Relaxed structures: I41/amd Sn(110) on Pm-3m TmAu(110)

4 cells of Sn(110) on 3 of TmAu(110), with [001] along [1-11]; the film is strained by +4.2% and −4.6% in the plane and +0.0% along its normal. The learned potential PET-MAD placed the film on the substrate, for up to three pairs of terminations. DFT then relaxed up to 6 Å on each side of the interface, with the rest of the substrate held and the rest of the film rigid, and the same atoms of each slab alone.

The interface (Au15Sn24Tm15), relaxed in r2SCAN+rVV10:
54
Lattice="3.5095 4.9633 0 -7.0191 4.9633 0 0 0 38.4" pbc="T T F"
Tm -3.511 4.962 7.606
Tm -0.001 4.962 7.606
Tm 3.509 4.962 7.606
Au -1.76 2.479 7.916
Au 1.749 2.479 7.916
Au -1.76 7.443 7.916
Au -5.265 4.957 10.1
Au -1.755 4.957 10.1
Au 1.754 4.957 10.1
Tm -0.003 2.475 10.298
Tm -3.512 7.438 10.298
Tm -0.003 7.438 10.298
Tm 0 0 12.847
Au -1.755 2.482 12.847
Au 1.755 2.482 12.847
Tm -3.51 4.963 12.847
Tm 0 4.963 12.847
Au -1.755 7.445 12.847
Au -5.281 4.919 15.155
Au 1.739 5.081 15.236
Tm -3.51 2.504 15.345
Tm 0.067 2.566 15.29
Tm -3.505 7.367 15.32
Au -1.721 4.956 15.657
Au -1.67 2.461 17.561
Tm -6.974 4.976 17.605
Au -1.774 7.446 17.646
Au -5.213 7.446 17.729
Tm -3.558 4.934 18.082
Tm 0.1 4.934 18.092
Sn -2.377 2.88 20.208
Sn 2.496 3.892 20.299
Sn -5.865 6.105 20.284
Sn -1.646 6.224 20.287
Sn -3.986 4.685 21.96
Sn 0.535 5.196 21.983
Sn -0.505 2.288 22.466
Sn -2.863 7.696 22.505
Sn -2.466 3.914 24.441
Sn -0.733 6.381 24.443
Sn 0.144 0.204 24.576
Sn -5.109 7.626 24.552
Sn -1.082 2.111 26.54
Sn 0.673 4.593 26.54
Sn -3.714 5.834 26.54
Sn -1.959 8.315 26.54
Sn -3.287 2.722 28.675
Sn -1.532 5.204 28.675
Sn -5.919 6.444 28.675
Sn -4.164 8.926 28.675
Sn -0.194 3.358 30.625
Sn -4.581 4.599 30.625
Sn 1.561 5.84 30.625
Sn -2.826 7.081 30.625

The strained slab of I41/amd Sn(110) alone (Sn24), relaxed in r2SCAN+rVV10:
24
Lattice="3.5095 4.9633 0 -7.0191 4.9633 0 0 0 24" pbc="T T F"
Sn -2.753 3.296 6.801
Sn -0.985 5.768 6.776
Sn -5.366 7.012 6.811
Sn -3.619 9.502 6.833
Sn -0.214 3.445 8.675
Sn -4.538 4.752 8.702
Sn 1.526 5.935 8.685
Sn -2.765 7.22 8.691
Sn -1.864 4.397 11.044
Sn -0.114 6.881 11.046
Sn -6.174 5.72 11.065
Sn -4.415 8.199 11.059
Sn -0.917 2.278 13.035
Sn 0.837 4.76 13.035
Sn -3.55 6.001 13.035
Sn -1.795 8.482 13.035
Sn -3.123 2.889 15.17
Sn -1.368 5.37 15.17
Sn -5.755 6.611 15.17
Sn -4 9.093 15.17
Sn -0.029 3.525 17.12
Sn -4.416 4.766 17.12
Sn 1.725 6.007 17.12
Sn -2.661 7.248 17.12
